Relaxed structures: Fm-3m Pt(100) on P63cm GdInO3(10-10)

10 cells of Pt(100) on 1 of GdInO3(10-10), with [01-3] along [1-210]; the film is strained by +1.6% and −1.2% in the plane and −0.2% along its normal. The learned potential PET-MAD placed the film on the substrate, for up to three pairs of terminations. DFT then relaxed up to 6 Å on each side of the interface, with the rest of the substrate held and the rest of the film rigid, and the same atoms of each slab alone.

The interface (Gd24In24O72Pt60), relaxed in r2SCAN+rVV10:
180
Lattice="6.3234 0 0 0 12.2973 0 0 0 46.08" pbc="T T F"
O 6.111 2.388 7.091
O 1.763 4.905 7.083
O 0.217 8.538 7.09
O 4.56 11.054 7.08
O 2.151 0.878 7.232
In 1.828 2.886 7.245
O 4.176 7.028 7.232
In 4.498 9.035 7.245
Gd 6.288 0.131 7.34
Gd 0.037 6.282 7.342
O 5.348 4.986 8.78
O 0.976 11.136 8.78
In 5.19 2.866 8.885
O 3.13 3.252 8.927
Gd 3.17 5.736 8.853
In 1.133 9.016 8.884
O 3.194 9.402 8.928
Gd 3.153 11.885 8.854
O 5.151 0.749 9.125
O 1.173 6.899 9.126
O 2.019 0.765 10.574
O 4.304 6.914 10.573
In 2.086 2.851 10.736
O 6.301 3.185 10.692
In 4.238 8.999 10.735
O 0.024 9.335 10.693
Gd 6.323 5.702 10.768
Gd 0 11.851 10.768
O 2.185 4.951 10.883
O 4.139 11.099 10.884
Gd 3.162 0.023 12.526
O 5.453 0.761 12.526
O 3.162 2.46 12.526
In 5.271 2.837 12.526
O 5.093 4.933 12.526
Gd 3.162 6.172 12.526
O 0.87 6.91 12.526
O 3.162 8.609 12.526
In 1.053 8.985 12.526
O 1.23 11.082 12.526
O 2.196 4.933 14.199
O 4.127 11.082 14.199
In 2.107 2.837 14.353
O 0 3.176 14.352
Gd 0 5.714 14.352
In 4.216 8.985 14.353
O 0 9.324 14.352
Gd 0 11.863 14.352
O 2.016 0.761 14.511
O 4.307 6.91 14.511
O 5.178 0.761 16.018
O 1.146 6.91 16.018
In 5.269 2.837 16.176
O 3.162 3.176 16.177
Gd 3.162 5.714 16.177
In 1.054 8.985 16.176
O 3.162 9.324 16.177
Gd 3.162 11.863 16.177
O 5.358 4.933 16.33
O 0.966 11.082 16.33
Gd 0 0.023 18.003
O 2.291 0.761 18.003
O 0 2.46 18.003
In 2.109 2.837 18.003
O 1.931 4.933 18.003
Gd 0 6.172 18.003
O 4.032 6.91 18.003
O 0 8.609 18.003
In 4.214 8.985 18.003
O 4.392 11.082 18.003
O 5.358 4.933 19.675
O 0.966 11.082 19.675
In 5.269 2.837 19.829
O 3.162 3.176 19.828
Gd 3.162 5.714 19.828
In 1.054 8.985 19.829
O 3.162 9.324 19.828
Gd 3.162 11.863 19.828
O 5.178 0.761 19.987
O 1.146 6.91 19.987
O 2.016 0.761 21.494
O 4.307 6.91 21.494
In 2.107 2.837 21.652
O 0 3.176 21.653
Gd 0 5.714 21.653
In 4.216 8.985 21.652
O 0 9.324 21.653
Gd 0 11.863 21.653
O 2.196 4.933 21.806
O 4.127 11.082 21.806
Gd 3.145 0.041 23.431
Gd 3.154 6.214 23.441
O 0.861 6.925 23.388
O 5.453 0.781 23.506
O 3.151 2.441 23.489
In 5.26 2.854 23.501
O 5.099 4.93 23.475
O 3.17 8.64 23.493
In 1.049 8.989 23.513
O 1.214 11.095 23.493
O 2.219 4.857 25.04
O 4.098 11.095 25.095
Gd 0.055 5.76 25.262
In 4.236 8.98 25.341
O 6.304 9.402 25.308
Gd 6.279 11.85 25.318
O 1.976 0.768 25.447
In 2.122 2.822 25.366
O 6.312 3.192 25.366
O 4.392 6.911 25.373
O 1.581 7.129 26.199
Gd 3.195 5.748 26.895
Gd 3.096 11.841 26.956
O 5.076 0.699 27.075
O 3.33 3.389 27.053
In 1.128 8.867 27.123
In 5.399 2.882 27.225
O 3.265 9.501 27.162
O 0.983 11.031 27.222
O 5.459 5.211 27.353
Pt 4.977 0.009 29.145
Pt 3.894 9.629 29.149
Pt 5.048 6.048 29.224
Pt 3.544 3.502 29.268
Pt 1.052 11.052 29.27
Pt 1.203 4.796 29.442
Pt 2.453 7.236 29.438
Pt 6.29 8.445 29.406
Pt 2.418 1.095 29.48
Pt 0.019 2.348 29.553
Pt 4.361 7.824 31.25
Pt 5.528 10.351 31.212
Pt 3.094 11.523 31.222
Pt 4.346 1.715 31.332
Pt 5.558 4.191 31.317
Pt 3.121 5.386 31.32
Pt 0.561 6.628 31.347
Pt 1.814 9.161 31.273
Pt 0.54 0.418 31.367
Pt 1.844 2.97 31.419
Pt 6.215 8.494 33.222
Pt 3.698 9.706 33.21
Pt 2.459 1.066 33.266
Pt 6.239 2.316 33.263
Pt 3.721 3.56 33.295
Pt 1.173 4.807 33.286
Pt 4.975 6.03 33.262
Pt 2.451 7.271 33.251
Pt 1.169 10.909 33.264
Pt 4.962 12.139 33.252
Pt 0.545 0.482 35.202
Pt 4.339 1.712 35.202
Pt 1.81 2.941 35.202
Pt 5.604 4.171 35.202
Pt 3.074 5.401 35.202
Pt 0.545 6.63 35.202
Pt 4.339 7.86 35.202
Pt 1.81 9.09 35.202
Pt 5.604 10.32 35.202
Pt 3.074 11.549 35.202
Pt 2.442 1.097 37.156
Pt 6.236 2.326 37.156
Pt 3.707 3.556 37.156
Pt 1.177 4.786 37.156
Pt 4.971 6.016 37.156
Pt 2.442 7.245 37.156
Pt 6.236 8.475 37.156
Pt 3.707 9.705 37.156
Pt 1.177 10.935 37.156
Pt 4.971 12.164 37.156
Pt 0.545 0.483 39.063
Pt 4.339 1.713 39.063
Pt 1.81 2.943 39.063
Pt 5.604 4.173 39.063
Pt 3.074 5.402 39.063
Pt 0.545 6.632 39.063
Pt 4.339 7.862 39.063
Pt 1.81 9.092 39.063
Pt 5.604 10.321 39.063
Pt 3.074 11.551 39.063

The strained slab of Fm-3m Pt(100) alone (Pt60), relaxed in r2SCAN+rVV10:
60
Lattice="6.3234 0 0 0 12.2973 0 0 0 23.04" pbc="T T F"
Pt 2.401 1.096 6.683
Pt 6.195 2.326 6.683
Pt 3.666 3.556 6.683
Pt 1.136 4.785 6.683
Pt 4.93 6.015 6.683
Pt 2.401 7.245 6.683
Pt 6.195 8.475 6.683
Pt 3.666 9.704 6.683
Pt 1.136 10.934 6.683
Pt 4.93 12.164 6.683
Pt 0.502 0.479 8.59
Pt 4.296 1.709 8.59
Pt 1.767 2.938 8.59
Pt 5.561 4.168 8.59
Pt 3.032 5.398 8.59
Pt 0.502 6.627 8.59
Pt 4.296 7.857 8.59
Pt 1.767 9.087 8.59
Pt 5.561 10.317 8.59
Pt 3.032 11.546 8.59
Pt 2.398 1.092 10.543
Pt 6.192 2.322 10.543
Pt 3.663 3.552 10.543
Pt 1.133 4.782 10.543
Pt 4.928 6.011 10.543
Pt 2.398 7.241 10.543
Pt 6.192 8.471 10.543
Pt 3.663 9.7 10.543
Pt 1.133 10.93 10.543
Pt 4.928 12.16 10.543
Pt 0.502 0.478 12.496
Pt 4.296 1.708 12.496
Pt 1.767 2.937 12.496
Pt 5.561 4.167 12.496
Pt 3.032 5.397 12.496
Pt 0.502 6.627 12.496
Pt 4.296 7.856 12.496
Pt 1.767 9.086 12.496
Pt 5.561 10.316 12.496
Pt 3.032 11.545 12.496
Pt 2.399 1.093 14.45
Pt 6.193 2.323 14.45
Pt 3.664 3.552 14.45
Pt 1.135 4.782 14.45
Pt 4.929 6.012 14.45
Pt 2.399 7.242 14.45
Pt 6.193 8.471 14.45
Pt 3.664 9.701 14.45
Pt 1.135 10.931 14.45
Pt 4.929 12.16 14.45
Pt 0.502 0.48 16.357
Pt 4.296 1.709 16.357
Pt 1.767 2.939 16.357
Pt 5.561 4.169 16.357
Pt 3.031 5.398 16.357
Pt 0.502 6.628 16.357
Pt 4.296 7.858 16.357
Pt 1.767 9.088 16.357
Pt 5.561 10.317 16.357
Pt 3.031 11.547 16.357

The interface (Gd24In24O72Pt60), relaxed in r2SCAN+rVV10:
180
Lattice="6.3234 0 0 0 12.2973 0 0 0 46.08" pbc="T T F"
O 1.782 0.852 7.081
O 6.115 3.331 7.129
O 4.547 7.002 7.078
O 0.212 9.483 7.127
In 1.835 2.868 7.288
O 2.116 4.885 7.298
In 4.491 9.017 7.287
O 4.208 11.033 7.296
Gd 6.254 5.624 7.371
Gd 0.071 11.775 7.371
Gd 3.176 0.007 8.899
O 5.437 0.72 8.946
In 5.208 2.824 8.925
Gd 3.148 6.156 8.899
O 0.888 6.868 8.944
In 1.116 8.974 8.923
O 3.141 2.428 8.974
O 3.184 8.577 8.971
O 5.054 4.962 9.053
O 1.271 11.111 9.053
O 2.179 4.936 10.616
O 4.145 11.085 10.616
O 6.307 3.152 10.739
O 0.017 9.302 10.739
In 2.088 2.829 10.781
Gd 6.32 5.719 10.817
In 4.235 8.978 10.78
Gd 0.004 11.868 10.817
O 2.023 0.753 10.943
O 4.301 6.902 10.942
O 5.178 0.761 12.411
O 1.146 6.91 12.411
In 5.269 2.837 12.569
O 3.162 3.176 12.57
Gd 3.162 5.714 12.57
In 1.054 8.985 12.569
O 3.162 9.324 12.57
Gd 3.162 11.863 12.57
O 5.358 4.933 12.723
O 0.966 11.082 12.723
Gd 0 0.023 14.395
O 2.291 0.761 14.395
O 0 2.46 14.395
In 2.109 2.837 14.395
O 1.931 4.933 14.395
Gd 0 6.172 14.395
O 4.032 6.91 14.395
O 0 8.609 14.395
In 4.214 8.985 14.395
O 4.392 11.082 14.395
O 5.358 4.933 16.068
O 0.966 11.082 16.068
In 5.269 2.837 16.222
O 3.162 3.176 16.221
Gd 3.162 5.714 16.221
In 1.054 8.985 16.222
O 3.162 9.324 16.221
Gd 3.162 11.863 16.221
O 5.178 0.761 16.38
O 1.146 6.91 16.38
O 2.016 0.761 17.887
O 4.307 6.91 17.887
In 2.107 2.837 18.045
O 0 3.176 18.046
Gd 0 5.714 18.046
In 4.216 8.985 18.045
O 0 9.324 18.046
Gd 0 11.863 18.046
O 2.196 4.933 18.199
O 4.127 11.082 18.199
Gd 3.162 0.023 19.871
O 5.453 0.761 19.871
O 3.162 2.46 19.871
In 5.271 2.837 19.871
O 5.093 4.933 19.871
Gd 3.162 6.172 19.871
O 0.87 6.91 19.871
O 3.162 8.609 19.871
In 1.053 8.985 19.871
O 1.23 11.082 19.871
O 2.196 4.933 21.544
O 4.127 11.082 21.544
In 2.107 2.837 21.698
O 0 3.176 21.697
Gd 0 5.714 21.697
In 4.216 8.985 21.698
O 0 9.324 21.697
Gd 0 11.863 21.697
O 2.016 0.761 21.856
O 4.307 6.91 21.856
O 5.184 0.782 23.366
O 1.145 6.926 23.356
In 5.275 2.854 23.546
O 3.169 3.167 23.504
Gd 3.166 5.712 23.477
In 1.061 8.99 23.529
O 3.175 9.302 23.532
Gd 3.155 11.846 23.476
O 5.371 4.943 23.719
O 0.958 11.075 23.689
O 1.868 4.902 25.234
O 2.244 0.741 25.278
In 2.113 2.811 25.34
O 4.072 6.886 25.303
O 4.399 11.074 25.259
Gd 6.281 0.049 25.368
O 6.314 2.484 25.395
Gd 0.041 6.224 25.399
O 0.02 8.627 25.373
In 4.236 8.968 25.385
Gd 3.191 5.561 26.943
O 3.345 3.271 26.954
Gd 3.127 11.849 26.973
O 3.17 9.512 27.124
O 0.93 11.159 27.066
O 5.034 0.73 27.249
O 5.441 5.179 27.232
O 1.539 7.004 27.176
In 1.053 9.043 27.219
In 5.403 2.937 27.266
Pt 5.02 6.017 29.203
Pt 2.338 7.175 29.235
Pt 3.74 9.678 29.165
Pt 1.031 11.064 29.219
Pt 4.925 12.268 29.223
Pt 3.565 3.511 29.379
Pt 6.112 8.48 29.424
Pt 2.355 1.106 29.501
Pt 1.128 4.722 29.494
Pt 6.251 2.328 29.608
Pt 4.157 7.792 31.188
Pt 1.691 9.109 31.246
Pt 5.415 10.345 31.217
Pt 2.98 5.397 31.336
Pt 0.427 6.633 31.322
Pt 2.96 11.493 31.253
Pt 0.455 0.392 31.389
Pt 4.258 1.676 31.386
Pt 5.449 4.191 31.361
Pt 1.755 2.941 31.459
Pt 6.065 8.471 33.207
Pt 3.564 9.663 33.209
Pt 2.341 1.036 33.289
Pt 6.126 2.291 33.287
Pt 3.603 3.547 33.318
Pt 1.033 4.795 33.29
Pt 4.834 6.032 33.265
Pt 2.299 7.251 33.254
Pt 1.043 10.864 33.271
Pt 4.845 12.099 33.267
Pt 0.417 0.456 35.21
Pt 4.212 1.685 35.21
Pt 1.682 2.915 35.21
Pt 5.476 4.145 35.21
Pt 2.947 5.375 35.21
Pt 0.417 6.604 35.21
Pt 4.212 7.834 35.21
Pt 1.682 9.064 35.21
Pt 5.476 10.293 35.21
Pt 2.947 11.523 35.21
Pt 2.314 1.071 37.164
Pt 6.109 2.3 37.164
Pt 3.579 3.53 37.164
Pt 1.05 4.76 37.164
Pt 4.844 5.989 37.164
Pt 2.314 7.219 37.164
Pt 6.109 8.449 37.164
Pt 3.579 9.679 37.164
Pt 1.05 10.908 37.164
Pt 4.844 12.138 37.164
Pt 0.417 0.457 39.071
Pt 4.211 1.687 39.071
Pt 1.682 2.917 39.071
Pt 5.476 4.146 39.071
Pt 2.947 5.376 39.071
Pt 0.417 6.606 39.071
Pt 4.211 7.836 39.071
Pt 1.682 9.065 39.071
Pt 5.476 10.295 39.071
Pt 2.947 11.525 39.071

The interface (Gd24In24O72Pt60), relaxed in r2SCAN+rVV10:
180
Lattice="6.3234 0 0 0 12.2973 0 0 0 46.08" pbc="T T F"
O 2.953 3.292 7.139
O 5.258 4.834 7.071
O 3.373 9.444 7.138
O 1.067 10.982 7.071
O 4.979 0.798 7.329
In 5.002 2.816 7.293
O 1.348 6.947 7.326
In 1.323 8.965 7.293
Gd 3.159 5.589 7.381
Gd 3.165 11.741 7.382
O 2.02 0.693 8.811
O 4.304 6.84 8.809
In 2.037 2.797 8.928
Gd 6.32 5.708 8.913
In 4.288 8.945 8.926
Gd 0.003 11.856 8.914
O 6.298 3.138 8.992
O 0.027 9.289 8.991
O 2.158 4.936 9.19
O 4.165 11.084 9.189
O 3.138 2.443 10.744
O 3.187 8.591 10.743
Gd 3.164 0.028 10.815
O 5.447 0.756 10.788
In 5.244 2.835 10.794
O 5.098 4.943 10.764
Gd 3.159 6.177 10.815
O 0.877 6.904 10.787
In 1.081 8.984 10.793
O 1.227 11.092 10.765
O 2.196 4.933 12.423
O 4.127 11.082 12.423
In 2.107 2.837 12.577
O 0 3.176 12.576
Gd 0 5.714 12.576
In 4.216 8.985 12.577
O 0 9.324 12.576
Gd 0 11.863 12.576
O 2.016 0.761 12.735
O 4.307 6.91 12.735
O 5.178 0.761 14.242
O 1.146 6.91 14.242
In 5.269 2.837 14.4
O 3.162 3.176 14.401
Gd 3.162 5.714 14.401
In 1.054 8.985 14.4
O 3.162 9.324 14.401
Gd 3.162 11.863 14.401
O 5.358 4.933 14.554
O 0.966 11.082 14.554
Gd 0 0.023 16.227
O 2.291 0.761 16.227
O 0 2.46 16.227
In 2.109 2.837 16.227
O 1.931 4.933 16.227
Gd 0 6.172 16.227
O 4.032 6.91 16.227
O 0 8.609 16.227
In 4.214 8.985 16.227
O 4.392 11.082 16.227
O 5.358 4.933 17.899
O 0.966 11.082 17.899
In 5.269 2.837 18.053
O 3.162 3.176 18.052
Gd 3.162 5.714 18.052
In 1.054 8.985 18.053
O 3.162 9.324 18.052
Gd 3.162 11.863 18.052
O 5.178 0.761 18.211
O 1.146 6.91 18.211
O 2.016 0.761 19.718
O 4.307 6.91 19.718
In 2.107 2.837 19.877
O 0 3.176 19.877
Gd 0 5.714 19.877
In 4.216 8.985 19.877
O 0 9.324 19.877
Gd 0 11.863 19.877
O 2.196 4.933 20.03
O 4.127 11.082 20.03
Gd 3.162 0.023 21.703
O 5.453 0.761 21.703
O 3.162 2.46 21.703
In 5.271 2.837 21.703
O 5.093 4.933 21.703
Gd 3.162 6.172 21.703
O 0.87 6.91 21.703
O 3.162 8.609 21.703
In 1.053 8.985 21.703
O 1.23 11.082 21.703
O 2.189 4.916 23.369
O 4.125 11.064 23.379
In 2.091 2.833 23.542
O 6.299 3.174 23.541
Gd 6.32 5.699 23.487
O 0.005 9.332 23.518
Gd 0.004 11.859 23.482
In 4.223 8.975 23.557
O 2.037 0.769 23.694
O 4.282 6.909 23.724
O 5.178 0.788 25.127
O 1.196 6.956 25.096
In 5.217 2.875 25.383
O 3.118 3.219 25.386
O 5.324 4.97 25.441
Gd 3.118 5.679 25.414
In 1.079 9.032 25.352
O 3.196 9.352 25.41
O 1.008 11.114 25.428
Gd 3.202 11.862 25.386
Gd 6.269 6.352 26.93
Gd 0.061 0.083 26.976
O 6.174 8.629 26.987
O 2.257 0.786 27.087
O 6.296 2.395 27.124
O 1.627 4.941 27.142
In 2.083 2.897 27.243
O 4.471 11.205 27.23
O 4.023 6.768 27.253
In 4.109 8.995 27.287
Pt 2.151 0.871 29.232
Pt 5.739 2.259 29.173
Pt 0.826 4.766 29.238
Pt 4.481 5.919 29.215
Pt 4.578 11.963 29.223
Pt 3.371 3.466 29.435
Pt 5.947 8.429 29.373
Pt 2.049 7.217 29.5
Pt 0.819 10.836 29.511
Pt 3.246 9.616 29.618
Pt 4.074 1.598 31.228
Pt 5.331 4.151 31.193
Pt 0.206 0.448 31.259
Pt 1.471 2.833 31.253
Pt 2.736 5.31 31.331
Pt 0.19 6.546 31.341
Pt 4.049 7.751 31.365
Pt 5.239 10.261 31.391
Pt 2.717 11.55 31.398
Pt 1.417 8.999 31.467
Pt 5.926 2.28 33.215
Pt 3.424 3.473 33.213
Pt 2.124 1.079 33.278
Pt 0.866 4.693 33.264
Pt 4.657 5.912 33.271
Pt 2.135 7.147 33.298
Pt 5.89 8.394 33.325
Pt 3.368 9.651 33.294
Pt 0.828 10.906 33.296
Pt 4.647 12.14 33.274
Pt 0.221 0.42 35.218
Pt 4.015 1.65 35.218
Pt 1.486 2.88 35.218
Pt 5.28 4.11 35.218
Pt 2.751 5.339 35.218
Pt 0.221 6.569 35.218
Pt 4.015 7.799 35.218
Pt 1.486 9.029 35.218
Pt 5.28 10.258 35.218
Pt 2.751 11.488 35.218
Pt 2.118 1.036 37.172
Pt 5.912 2.265 37.172
Pt 3.383 3.495 37.172
Pt 0.854 4.725 37.172
Pt 4.648 5.955 37.172
Pt 2.118 7.184 37.172
Pt 5.912 8.414 37.172
Pt 3.383 9.644 37.172
Pt 0.854 10.873 37.172
Pt 4.648 12.103 37.172
Pt 0.221 0.422 39.079
Pt 4.015 1.652 39.079
Pt 1.486 2.882 39.079
Pt 5.28 4.111 39.079
Pt 2.75 5.341 39.079
Pt 0.221 6.571 39.079
Pt 4.015 7.801 39.079
Pt 1.486 9.03 39.079
Pt 5.28 10.26 39.079
Pt 2.75 11.49 39.079
